Relaxed structures: Fm-3m TaN(100) on Pm-3m YAg(100)

5 cells of TaN(100) on 4 of YAg(100), with [031] along [010]; the film is strained by +4.0% and +4.0% in the plane and −1.4% along its normal. The learned potential PET-MAD placed the film on the substrate, for up to three pairs of terminations. DFT then relaxed up to 6 Å on each side of the interface, with the rest of the substrate held and the rest of the film rigid, and the same atoms of each slab alone.

The interface (16 Ag, 30 N, 30 Ta and 16 Y atoms), relaxed in r2SCAN+rVV10:
92
Lattice="7.22 0 0 0 7.22 0 0 0 40.32" pbc="T T F"
Ag 1.807 1.807 7.128
Ag 5.417 1.807 7.128
Ag 1.807 5.417 7.128
Ag 5.417 5.417 7.128
Y 0 3.607 8.838
Y 3.61 3.607 8.838
Y 0 7.218 8.838
Y 3.61 7.218 8.838
Ag 1.808 1.808 10.662
Ag 5.418 1.808 10.662
Ag 1.808 5.418 10.662
Ag 5.418 5.418 10.662
Y 0 0 12.446
Y 3.61 0 12.446
Y 0 3.61 12.446
Y 3.61 3.61 12.446
Ag 1.805 1.805 14.251
Ag 5.415 1.805 14.251
Ag 1.805 5.415 14.251
Ag 5.415 5.415 14.251
Y 3.568 3.621 15.937
Y 3.646 0.012 15.955
Y 0.036 3.622 16.126
Y 7.154 7.217 16.115
Ag 1.957 1.688 17.459
Ag 5.203 5.305 17.511
Ag 5.327 2.114 17.941
Ag 1.868 5.673 17.893
Y 3.117 3.32 19.659
Y 4.11 7.091 19.693
Y 0.353 0.955 19.786
Y 6.567 4.434 19.89
N 3.243 3.029 22.028
N 0.229 1.321 22.139
Ta 5.253 1.967 22.135
N 4.256 7.075 22.091
Ta 2.425 1.051 22.216
Ta 1.009 3.462 22.248
N 6.074 4.213 22.157
Ta 3.29 5.123 22.242
N 1.349 5.724 22.167
Ta 6.442 6.596 22.248
Ta 2.987 2.877 24.205
Ta 6.016 4.269 24.213
Ta 4.33 0.183 24.251
N 2.081 0.45 24.31
Ta 0.049 1.23 24.289
N 5.176 2.249 24.289
N 3.866 4.972 24.29
Ta 1.303 5.593 24.348
N 0.757 3.306 24.362
N 6.443 6.334 24.36
N 0.299 1.502 26.45
N 3.142 2.795 26.381
N 4.362 6.978 26.394
Ta 2.44 0.812 26.454
Ta 5.286 1.94 26.479
Ta 0.964 3.702 26.47
N 5.86 4.228 26.471
Ta 3.429 4.917 26.452
N 1.44 5.961 26.467
Ta 6.507 6.7 26.471
N 2.115 0.655 28.609
Ta 7.189 1.386 28.574
N 5.003 2.099 28.609
Ta 2.857 2.83 28.574
N 0.671 3.543 28.609
Ta 5.745 4.274 28.574
N 3.559 4.987 28.609
Ta 1.413 5.718 28.574
N 6.447 6.431 28.609
Ta 4.301 7.162 28.574
N 4.598 0.075 30.702
N 0.266 1.519 30.702
N 3.154 2.963 30.702
N 6.042 4.407 30.702
N 1.71 5.851 30.702
Ta 2.424 0.792 30.803
Ta 5.312 2.236 30.803
Ta 0.98 3.68 30.803
Ta 3.868 5.124 30.803
Ta 6.756 6.568 30.803
Ta 0.022 1.433 32.747
Ta 2.91 2.877 32.747
Ta 5.798 4.321 32.747
Ta 1.466 5.765 32.747
Ta 4.354 7.209 32.747
N 2.212 0.72 33.041
N 5.1 2.163 33.041
N 0.768 3.607 33.041
N 3.656 5.051 33.041
N 6.544 6.495 33.041

The strained slab of Fm-3m TaN(100) alone (30 N and 30 Ta atoms), relaxed in r2SCAN+rVV10:
60
Lattice="7.22 0 0 0 7.22 0 0 0 25.6" pbc="T T F"
N 6.006 3.92 7.169
N 4.615 6.992 7.195
N 0.306 1.004 7.283
N 3.088 2.584 7.439
N 1.682 5.399 7.446
Ta 5.485 1.786 7.547
Ta 2.481 0.337 7.593
Ta 0.914 3.296 7.618
Ta 3.994 4.824 7.585
Ta 6.614 6.074 7.595
Ta 0.17 1.326 9.5
Ta 6.055 3.896 9.496
Ta 4.451 6.851 9.518
N 5.105 1.786 9.601
Ta 2.955 2.447 9.565
N 3.879 4.487 9.625
Ta 1.948 5.538 9.626
N 6.751 6.222 9.595
N 2.24 0.409 9.665
N 1.008 3.506 9.691
N 0.198 0.965 11.672
N 3.323 2.704 11.74
N 6.166 3.981 11.693
N 4.48 7.14 11.698
Ta 2.35 0.643 11.825
Ta 5.47 1.946 11.807
Ta 1.077 3.098 11.805
Ta 4.009 4.88 11.799
N 1.693 5.47 11.775
Ta 6.464 6.106 11.777
N 2.257 0.37 13.922
Ta 0.111 1.101 13.886
N 5.145 1.814 13.922
Ta 2.999 2.545 13.886
N 0.813 3.258 13.922
Ta 5.887 3.989 13.886
N 3.701 4.702 13.922
Ta 1.555 5.433 13.886
N 6.589 6.146 13.922
Ta 4.443 6.877 13.886
N 0.407 1.234 16.014
N 3.295 2.678 16.014
N 6.183 4.122 16.014
N 1.851 5.566 16.014
N 4.739 7.01 16.014
Ta 2.566 0.508 16.116
Ta 5.454 1.952 16.116
Ta 1.122 3.396 16.116
Ta 4.01 4.84 16.116
Ta 6.898 6.284 16.116
Ta 0.164 1.148 18.059
Ta 3.052 2.592 18.059
Ta 5.94 4.036 18.059
Ta 1.608 5.48 18.059
Ta 4.496 6.924 18.059
N 2.354 0.435 18.353
N 5.242 1.879 18.353
N 0.91 3.323 18.353
N 3.798 4.767 18.353
N 6.686 6.211 18.353

The interface (16 Ag, 30 N, 30 Ta and 16 Y atoms), relaxed in r2SCAN+rVV10:
92
Lattice="7.22 0 0 0 7.22 0 0 0 40.32" pbc="T T F"
Y 0.004 0.003 7.448
Y 3.614 0.003 7.448
Y 0.004 3.613 7.448
Y 3.614 3.613 7.448
Ag 1.807 1.808 9.1
Ag 5.417 1.808 9.1
Ag 1.807 5.418 9.1
Ag 5.417 5.418 9.1
Y 0 0 10.971
Y 3.61 0 10.971
Y 0 3.61 10.971
Y 3.61 3.61 10.971
Ag 1.805 1.805 12.768
Ag 5.415 1.805 12.768
Ag 1.805 5.415 12.768
Ag 5.415 5.415 12.768
Y 0 0 14.573
Y 3.61 0 14.573
Y 0 3.61 14.573
Y 3.61 3.61 14.573
Ag 1.585 2.038 16.479
Ag 5.696 2.027 16.538
Ag 1.617 5.125 16.533
Ag 5.715 5.173 16.58
Y 3.629 7.212 17.599
Y 0.11 0.004 18.185
Y 3.655 3.515 18.209
Y 0.144 3.606 19.1
Ag 5.171 5.634 19.527
Ag 5.216 1.431 19.61
Ag 2.247 5.71 19.705
Ag 2.257 1.383 19.872
N 0.118 3.729 21.76
N 5.89 6.648 21.92
Ta 6.66 1.597 22.042
N 4.379 2.494 22.03
Ta 2.228 3.464 22.009
Ta 0.628 6.006 22.015
Ta 3.923 0.155 22.055
N 1.46 0.904 22.11
Ta 5.337 4.398 22.051
N 3.06 5.377 22.065
Ta 0.3 3.998 24.044
Ta 4.535 2.225 24.114
N 2.361 2.969 24.125
N 5.126 4.634 24.147
Ta 5.819 6.959 24.099
N 3.547 0.204 24.166
Ta 1.387 0.96 24.2
N 6.668 1.939 24.172
Ta 2.873 5.207 24.197
N 0.766 6.142 24.174
N 1.758 1.15 26.327
Ta 6.727 1.559 26.326
N 4.595 2.419 26.274
Ta 2.433 3.309 26.318
N 0.109 3.893 26.296
Ta 4.901 4.541 26.304
N 2.89 5.577 26.314
N 5.841 6.596 26.254
Ta 3.899 0.39 26.363
Ta 0.769 6.313 26.372
Ta 1.426 0.984 28.44
Ta 4.314 2.428 28.44
Ta 7.202 3.872 28.44
Ta 2.87 5.316 28.44
Ta 5.758 6.76 28.44
N 3.572 0.253 28.476
N 6.46 1.697 28.476
N 2.128 3.14 28.476
N 5.016 4.585 28.476
N 0.684 6.029 28.476
N 1.722 1.117 30.568
N 4.61 2.561 30.568
N 0.278 4.005 30.568
N 3.166 5.449 30.568
N 6.054 6.893 30.568
Ta 3.881 0.39 30.67
Ta 6.769 1.834 30.67
Ta 2.437 3.278 30.67
Ta 5.325 4.722 30.67
Ta 0.993 6.166 30.67
Ta 1.479 1.03 32.613
Ta 4.367 2.474 32.613
Ta 0.035 3.918 32.613
Ta 2.923 5.362 32.613
Ta 5.811 6.806 32.613
N 3.669 0.317 32.907
N 6.557 1.761 32.907
N 2.225 3.205 32.907
N 5.113 4.649 32.907
N 0.781 6.093 32.907
